Relaxed point defects in NbHf2C3 (P-3m1)

Each is one defect in a periodic cell, named by the atoms that it adds and removes. Nearby atoms may have rearranged, and its site needn't be the most stable one. Unless it was free, the lattice is the bulk crystal's, which may come from another functional.

One C vacancy (C53Hf36Nb18), relaxed in r2SCAN:
107
Lattice="-9.7293 0 0 4.8647 -8.4258 0 0 0 15.8803" pbc="T T T"
C -3.249 -5.627 0
C 0 -5.617 0.002
C 3.249 -5.627 0
C -1.616 -2.799 0
C 1.616 -2.799 0
C -6.497 0 0
C -3.232 0 0
Nb -6.532 -3.771 1.24
Nb -3.197 -3.771 1.24
Nb -4.865 -0.883 1.24
Nb -1.676 -6.585 1.252
Nb 1.676 -6.585 1.252
Nb -4.865 -6.436 1.311
Nb 0 -3.682 1.252
Nb -8.006 -0.995 1.311
Nb -1.724 -0.995 1.311
C -3.244 -7.49 2.546
C 0 -7.493 2.546
C 3.244 -7.49 2.546
C -4.865 -4.705 2.53
C -1.625 -4.679 2.546
C 1.625 -4.679 2.546
C -6.507 -1.861 2.53
C -3.223 -1.861 2.53
C 0 -1.871 2.546
Hf -1.622 -8.417 3.932
Hf 1.622 -8.417 3.932
Hf -3.236 -5.621 3.932
Hf 0 -5.617 3.882
Hf 3.236 -5.621 3.932
Hf -4.865 -2.809 3.892
Hf -1.614 -2.813 3.932
Hf 1.614 -2.813 3.932
Hf 0 0 3.871
C -4.865 -6.55 5.241
C -1.624 -6.555 5.235
C 1.624 -6.555 5.235
C -6.484 -3.744 5.231
C -3.245 -3.744 5.231
C 0 -3.743 5.235
C -8.105 -0.938 5.241
C -4.865 -0.938 5.231
C -1.624 -0.938 5.241
Hf -3.245 -7.491 6.601
Hf 0 -7.489 6.599
Hf 3.245 -7.491 6.601
Hf -4.865 -4.682 6.599
Hf -1.621 -4.681 6.599
Hf 1.621 -4.681 6.599
Hf -6.487 -1.872 6.599
Hf -3.242 -1.872 6.599
Hf 0 -1.87 6.601
C -3.243 -5.617 7.94
C 0 -5.617 7.939
C 3.243 -5.617 7.94
C -4.865 -2.809 7.942
C -1.622 -2.809 7.94
C 1.622 -2.809 7.94
C -6.486 0 7.94
C -3.243 0 7.94
C 0 0 7.94
Hf -4.865 -6.556 9.28
Hf -1.622 -6.554 9.281
Hf 1.622 -6.554 9.281
Hf -6.485 -3.744 9.281
Hf -3.244 -3.744 9.281
Hf 0 -3.744 9.281
Hf -8.11 -0.935 9.28
Hf -4.865 -0.937 9.281
Hf -1.619 -0.935 9.28
C -3.241 -7.488 10.639
C 0 -7.488 10.649
C 3.241 -7.488 10.639
C -4.865 -4.683 10.645
C -1.62 -4.682 10.649
C 1.62 -4.682 10.649
C -6.488 -1.871 10.645
C -3.241 -1.871 10.645
C 0 -1.875 10.639
Hf -6.479 -5.613 11.948
Hf -3.251 -5.613 11.948
Hf -8.1 -2.804 11.948
Hf -1.629 -2.804 11.948
Hf -6.486 -0.009 11.948
Hf -3.243 -0.009 11.948
Hf 0 -5.617 11.988
Hf -4.865 -2.809 11.999
Hf 0 0 12.009
C -4.865 -6.555 13.335
C -6.489 -3.747 13.334
C -3.24 -3.747 13.334
C -8.109 -0.936 13.335
C -4.865 -0.933 13.334
C -1.621 -0.936 13.335
C -1.642 -6.565 13.35
C 1.642 -6.565 13.35
C 0 -3.721 13.35
Nb 0 -7.543 14.641
Nb -3.141 -7.431 14.57
Nb 3.141 -7.431 14.57
Nb -4.865 -4.744 14.628
Nb -1.668 -4.654 14.641
Nb 1.668 -4.654 14.641
Nb 0 -1.99 14.57
Nb -6.541 -1.841 14.628
Nb -3.188 -1.841 14.628
C -4.865 -2.809 15.878
